Relaxed point defects in HfC (Fm-3m)

Each is one defect in a periodic cell, named by the atoms that it adds and removes. Nearby atoms may have rearranged, and its site needn't be the most stable one. Unless it was free, the lattice is the bulk crystal's, which may come from another functional.

Tc in place of one Hf atom (C27Hf26Tc), relaxed in r2SCAN:
54
Lattice="6.9609 0 -6.9609 -6.9609 -6.9609 0 0 6.9609 -6.9609" pbc="T T T"
C 0 0 -11.634
C 2.312 2.312 -11.609
Hf 4.64 2.321 -11.6
Hf 2.321 4.64 -11.6
C 4.648 4.648 -11.609
C 0 -2.322 -9.283
C -2.322 0 -9.283
Hf 0 0 -9.294
C 2.322 0 -9.283
C 0 2.322 -9.283
Hf 2.321 2.321 -9.282
C 4.648 2.312 -9.273
C 2.312 4.648 -9.273
Hf 4.64 4.64 -9.282
C 0 -4.673 -6.961
C -2.322 -2.322 -6.961
Hf 0 -2.333 -6.961
C 2.322 -2.322 -6.961
C -4.673 0 -6.961
Hf -2.333 0 -6.961
C 0 0 -6.961
Hf 2.333 0 -6.961
C 4.673 0 -6.961
C -2.322 2.322 -6.961
Hf 0 2.333 -6.961
C 2.322 2.322 -6.961
Hf 4.652 2.309 -6.961
C 0 4.673 -6.961
Hf 2.309 4.652 -6.961
Hf 0 -4.652 -4.652
Hf -4.652 0 -4.652
Hf 4.652 0 -4.652
Hf 0 4.652 -4.652
Hf -4.64 -4.64 -4.64
C -2.312 -4.648 -4.648
C -4.648 -2.312 -4.648
Hf -2.321 -2.321 -4.64
C 0 -2.322 -4.639
C -2.322 0 -4.639
Hf 0 0 -4.628
C 2.322 0 -4.639
C 0 2.322 -4.639
C -4.648 -4.648 -2.312
Hf -2.321 -4.64 -2.321
Hf -4.64 -2.321 -2.321
C -2.312 -2.312 -2.312
Hf 0 -2.309 -2.309
Hf -2.309 0 -2.309
C 0 0 -2.287
Hf 2.309 0 -2.309
Hf 0 2.309 -2.309
Hf -4.652 -4.652 0
Hf -2.309 -2.309 0
Tc 0 0 0
